Relaxed point defects in YPd3Zn2 (P63/mmc)

Each is one defect in a periodic cell, named by the atoms that it adds and removes. Nearby atoms may have rearranged, and its site needn't be the most stable one. Unless it was free, the lattice is the bulk crystal's, which may come from another functional.

One Y vacancy (Pd42Y13Zn28), relaxed in r2SCAN:
83
Lattice="-2.1732 -11.2922 0 8.6927 -7.5281 0 -4.3464 -7.5281 12.3799" pbc="T T T"
Pd 2.161 -11.302 0.046
Pd 6.513 -11.344 0.017
Pd -0.013 -7.563 0.037
Pd 4.332 -7.547 0.012
Pd 2.138 -3.782 0.038
Pd 4.304 -15.093 0.052
Pd -2.184 -11.317 0.079
Zn 6.499 -13.907 1.017
Zn 2.089 -13.792 1.013
Zn -0.012 -10.06 1.037
Zn 4.342 -10.064 0.987
Zn 2.153 -6.287 0.99
Zn 4.368 -17.616 1.084
Zn -0.02 -2.495 1.08
Pd 2.157 -16.339 1.616
Pd 4.331 -12.597 1.605
Pd 2.167 -8.792 1.621
Pd 6.492 -8.82 1.57
Pd -0.038 -5.034 1.611
Pd 6.526 -16.42 1.727
Pd -0.077 -12.516 1.716
Y -0.011 -15.078 3.138
Y 4.327 -15.091 3.142
Y 2.194 -11.309 3.137
Y 6.483 -11.292 3.091
Y 4.377 -7.583 3.1
Y -0.006 -7.517 3.141
Pd -2.476 -11.467 3.267
Pd 2.222 -16.38 4.627
Pd 4.347 -12.56 4.636
Pd -0.062 -12.531 4.566
Pd -2.171 -8.865 4.574
Pd 2.201 -8.793 4.627
Pd -0.033 -4.95 4.624
Zn -2.353 -13.606 5.045
Zn 4.435 -17.814 5.077
Zn -0.02 -17.559 5.232
Zn 2.127 -13.81 5.223
Zn 0.012 -10.046 5.195
Zn -2.177 -6.348 5.232
Zn 4.381 -10.038 5.28
Pd 2.171 -18.828 6.168
Pd -0.012 -15.063 6.188
Pd 4.33 -15.085 6.205
Pd -2.116 -11.273 6.183
Pd 2.17 -11.309 6.218
Pd 0.006 -7.54 6.208
Pd -2.174 -3.801 6.165
Zn 4.349 -20.093 6.884
Zn 0.01 -12.56 7.141
Zn -2.176 -8.797 7.143
Zn -2.178 -16.332 7.18
Zn 2.156 -16.324 7.185
Zn 4.352 -12.573 7.195
Zn 2.193 -8.799 7.195
Pd 4.338 -17.603 7.704
Pd -2.192 -13.807 7.67
Pd 2.206 -21.343 7.811
Pd -0.008 -17.578 7.805
Pd 2.176 -13.82 7.804
Pd 0.016 -10.043 7.798
Pd -2.172 -6.307 7.814
Y -2.206 -11.315 9.249
Y -2.181 -18.838 9.324
Y 2.197 -18.848 9.287
Y -4.331 -15.063 9.275
Y -0.018 -15.056 9.286
Y 4.337 -15.089 9.331
Y 2.168 -11.319 9.324
Pd 2.16 -21.366 10.818
Pd -4.364 -17.581 10.829
Pd -0.007 -17.597 10.799
Pd -2.191 -13.822 10.793
Pd -4.347 -10.068 10.84
Pd -0.031 -10.064 10.813
Pd 2.157 -13.826 10.856
Zn -0.016 -20.11 11.426
Zn -2.179 -16.329 11.428
Zn 2.17 -16.347 11.41
Zn -4.358 -12.584 11.423
Zn -0.03 -12.568 11.429
Zn 2.152 -23.867 11.519
Zn -2.189 -8.798 11.506

One Pd vacancy (Pd41Y14Zn28), relaxed in r2SCAN:
83
Lattice="-2.1732 -11.2922 0 8.6927 -7.5281 0 -4.3464 -7.5281 12.3799" pbc="T T T"
Zn 4.386 -17.546 0.901
Zn 6.516 -13.848 0.899
Zn -0.04 -10.013 0.9
Zn -0.002 -2.528 0.949
Zn 2.156 -13.794 0.952
Zn 4.345 -10.039 0.957
Zn 2.185 -6.264 0.957
Pd 2.208 -16.312 1.56
Pd 4.359 -12.571 1.56
Pd -0.019 -12.515 1.556
Pd 2.144 -8.783 1.558
Pd 6.532 -8.76 1.557
Pd -0.024 -5.051 1.56
Y -0.005 -15.054 3.051
Y 4.383 -15.074 3.078
Y 2.158 -11.281 3.051
Y 6.515 -11.308 3.054
Y -2.181 -11.249 3.073
Y -0.04 -7.556 3.078
Y 4.363 -7.523 3.051
Pd 4.352 -20.077 4.562
Pd 2.178 -16.296 4.561
Pd 4.334 -12.552 4.561
Pd -0.018 -12.542 4.558
Pd 2.168 -8.771 4.558
Pd -0.001 -5.031 4.561
Pd -2.177 -8.782 4.65
Zn 0.003 -17.561 5.17
Zn 4.343 -17.566 5.182
Zn -2.177 -13.806 5.176
Zn 2.166 -13.794 5.175
Zn -0.001 -10.035 5.184
Zn 4.342 -10.037 5.178
Zn -2.18 -6.272 5.181
Pd 2.179 -18.817 6.146
Pd 0 -15.057 6.147
Pd 2.168 -11.291 6.148
Pd 6.517 -11.298 6.15
Pd 4.346 -15.053 6.171
Pd -2.173 -11.297 6.174
Pd 0.005 -7.527 6.17
Zn 4.345 -20.078 7.127
Zn -2.17 -16.312 7.126
Zn 2.178 -16.312 7.126
Zn 0.003 -12.553 7.126
Zn 4.346 -12.544 7.13
Zn 2.182 -8.786 7.123
Zn -2.165 -8.784 7.208
Pd 2.176 -21.333 7.746
Pd 0.01 -17.566 7.737
Pd -2.174 -13.81 7.743
Pd 2.174 -13.803 7.744
Pd 4.35 -17.564 7.751
Pd 0.012 -10.044 7.753
Pd -2.171 -6.271 7.751
Y 2.171 -18.822 9.249
Y 0.002 -15.059 9.248
Y -2.161 -18.812 9.252
Y -4.35 -15.058 9.262
Y 4.344 -15.043 9.264
Y -2.172 -11.302 9.25
Y 2.184 -11.301 9.261
Pd 2.176 -21.364 10.749
Pd -4.372 -17.55 10.75
Pd 0.005 -17.565 10.768
Pd -2.16 -13.798 10.764
Pd 2.199 -13.785 10.751
Pd -4.344 -10.049 10.753
Pd -0.01 -10.031 10.756
Zn 0.007 -20.081 11.372
Zn -2.175 -16.314 11.37
Zn 2.178 -16.305 11.37
Zn -4.348 -12.554 11.375
Zn 0.01 -12.545 11.376
Zn -2.176 -8.775 11.369
Zn 2.175 -23.839 11.679
Pd -2.163 -18.824 12.343
Pd 2.171 -18.812 12.342
Pd -0.007 -15.063 12.344
Pd -0.013 -22.576 12.37
Pd -4.33 -15.049 12.372
Pd -2.173 -11.292 12.355
Pd -4.347 -7.544 12.37

One Zn vacancy (Pd42Y14Zn27), relaxed in r2SCAN:
83
Lattice="-2.1732 -11.2922 0 8.6927 -7.5281 0 -4.3464 -7.5281 12.3799" pbc="T T T"
Pd -2.173 -11.291 0.007
Pd 2.171 -11.291 0.003
Pd 4.348 -7.528 -0.001
Pd 2.173 -3.764 0.001
Zn 4.343 -17.564 0.965
Zn 2.169 -13.801 0.98
Zn 6.515 -13.8 0.957
Zn -0.001 -10.034 0.972
Zn 4.345 -10.035 0.967
Zn 2.171 -6.272 0.972
Zn -0.003 -2.509 0.981
Pd 2.179 -16.305 1.6
Pd 6.517 -16.308 1.561
Pd 4.343 -12.555 1.594
Pd -0.01 -12.54 1.597
Pd 2.166 -8.775 1.601
Pd 6.527 -8.777 1.605
Pd -0.004 -5.027 1.592
Y -0.005 -15.057 3.087
Y 4.391 -15.087 3.134
Y 2.172 -11.291 3.088
Y 6.514 -11.296 3.089
Y -2.172 -11.236 3.135
Y -0.05 -7.551 3.132
Y 4.346 -7.527 3.092
Pd 4.342 -20.066 4.595
Pd 2.168 -16.315 4.597
Pd 4.347 -12.551 4.595
Pd 0.002 -12.542 4.595
Pd 2.165 -8.785 4.594
Pd -0.011 -5.014 4.597
Pd -2.175 -8.78 4.837
Zn -0.015 -17.568 5.212
Zn -2.175 -13.79 5.209
Zn 2.176 -13.808 5.212
Zn 4.344 -10.038 5.211
Zn 4.341 -17.565 5.256
Zn 0.003 -10.038 5.254
Zn -2.177 -6.268 5.255
Pd 2.166 -18.822 6.18
Pd -0.002 -15.056 6.181
Pd 4.341 -15.057 6.213
Pd -2.171 -11.294 6.212
Pd 2.179 -11.297 6.177
Pd 6.52 -11.285 6.176
Pd 0.003 -7.527 6.212
Zn 4.354 -20.064 7.163
Zn -2.181 -16.326 7.164
Zn 2.192 -16.314 7.164
Zn 4.356 -12.56 7.164
Zn -0.004 -12.532 7.16
Zn 2.163 -8.784 7.161
Pd 2.176 -21.331 7.766
Pd 0.013 -17.561 7.774
Pd 4.398 -17.541 7.8
Pd -2.171 -13.812 7.77
Pd 2.168 -13.797 7.772
Pd -0.042 -10.009 7.799
Pd -2.171 -6.331 7.797
Y -2.18 -18.824 9.274
Y 2.198 -18.808 9.262
Y -4.343 -15.08 9.259
Y 0.003 -15.055 9.28
Y 4.36 -15.063 9.274
Y -2.171 -11.281 9.272
Y 2.151 -11.277 9.263
Pd 2.175 -21.328 10.77
Pd -4.343 -17.572 10.785
Pd 0.002 -17.57 10.78
Pd -2.174 -13.8 10.782
Pd 2.176 -13.802 10.78
Pd -4.341 -10.036 10.792
Pd -0.004 -10.034 10.789
Zn 2.174 -23.836 11.381
Zn 0.005 -20.076 11.405
Zn -2.171 -16.31 11.414
Zn 2.175 -16.312 11.416
Zn -4.346 -12.552 11.403
Zn 0.002 -12.548 11.412
Zn -2.172 -8.782 11.411
Pd -0.002 -22.583 12.377
Pd 2.173 -18.82 12.375
Pd -4.346 -15.058 12.377
